Relaxed structures: Pa-3 PdAs2(100) on P4/nmm LaOF(001)

1 cell of PdAs2(100) on 2 of LaOF(001), with [001] along [110]; the film is strained by −4.5% and −4.5% in the plane and +3.2% along its normal. The learned potential PET-MAD placed the film on the substrate, for up to three pairs of terminations. DFT then relaxed up to 6 Å on each side of the interface, with the rest of the substrate held and the rest of the film rigid, and the same atoms of each slab alone.

The interface (16 As, 16 F, 16 La, 16 O and 8 Pd atoms), relaxed in r2SCAN+rVV10:
72
Lattice="4.0587 4.0587 0 -4.0587 4.0587 0 0 0 50.4" pbc="T T F"
F -4.033 4.056 7.678
F 0.025 4.056 7.678
La -0.001 2.022 9.034
La -0.001 6.081 9.034
O 2.029 2.029 10.189
O 2.029 6.087 10.189
O -0.001 0.001 10.43
O -0.001 4.059 10.43
La -2.035 4.058 11.569
La 2.024 4.058 11.569
F 0 0 13.229
F -2.029 2.029 13.229
F 2.029 2.029 13.229
F 0 4.059 13.229
La 0 2.029 14.873
La 0 6.088 14.873
O 0 0 16.128
O -2.029 2.029 16.128
O 2.029 2.029 16.128
O 0 4.059 16.128
La -2.029 4.059 17.382
La 2.029 4.059 17.382
F 0 0 19.026
F -2.029 2.029 19.026
F 2.029 2.029 19.026
F 0 4.059 19.026
La 0 2.029 20.67
La 0 6.088 20.67
O 0 0 21.925
O -2.029 2.029 21.925
O 2.029 2.029 21.925
O 0 4.059 21.925
La -2.029 4.059 23.179
La 2.029 4.059 23.179
F 0 0 24.823
F -2.029 2.029 24.823
F 2.029 2.029 24.823
F 0 4.059 24.823
La 0.003 2.029 26.479
La 0 6.088 26.46
O -2.041 2.048 27.659
O -2.012 6.067 27.661
O 0.012 4.057 27.793
O 4.046 4.059 27.794
La -2.03 4.054 28.956
La 2.028 4.062 29
F -1.689 1.925 30.435
F 1.485 2.152 30.398
As -0.396 4.591 31.752
As 0.372 7.692 31.778
Pd 1.561 1.579 32.621
Pd 1.564 5.716 32.658
As -0.45 2.789 33.297
As 2.676 3.645 33.321
As -2.489 4.776 34.859
As 0.682 5.685 34.883
Pd -0.431 3.664 35.625
Pd 3.609 3.667 35.63
As -1.548 1.646 36.41
As 1.595 2.541 36.401
As -3.568 3.67 37.954
As -0.431 4.592 37.955
Pd 1.592 1.642 38.736
Pd 1.599 5.692 38.735
As -0.448 2.766 39.505
As 2.724 3.654 39.505
As -2.48 4.858 41.147
As 0.754 5.675 41.144
Pd -0.435 3.638 41.792
Pd 3.601 3.667 41.789
As -1.524 1.626 42.738
As 1.591 2.577 42.743

The strained slab of Pa-3 PdAs2(100) alone (16 As and 8 Pd atoms), relaxed in r2SCAN+rVV10:
24
Lattice="4.0587 4.0587 0 -4.0587 4.0587 0 0 0 25.6" pbc="T T F"
As -3.488 3.728 7.259
As -0.362 4.66 7.259
Pd -2.4 5.712 8.261
Pd 1.623 5.748 8.26
As -0.388 2.878 8.845
As 2.846 3.702 8.845
As -2.481 4.78 10.491
As 0.69 5.668 10.491
Pd -0.429 3.656 11.249
Pd 3.624 3.661 11.249
As -1.546 1.637 12.026
As 1.605 2.545 12.026
As -3.559 3.669 13.574
As -0.422 4.591 13.575
Pd 1.601 1.641 14.356
Pd 1.608 5.691 14.355
As -0.439 2.765 15.125
As 2.732 3.653 15.124
As -2.471 4.857 16.766
As 0.763 5.673 16.764
Pd -0.427 3.637 17.411
Pd 3.61 3.666 17.408
As -1.515 1.625 18.358
As 1.6 2.575 18.363
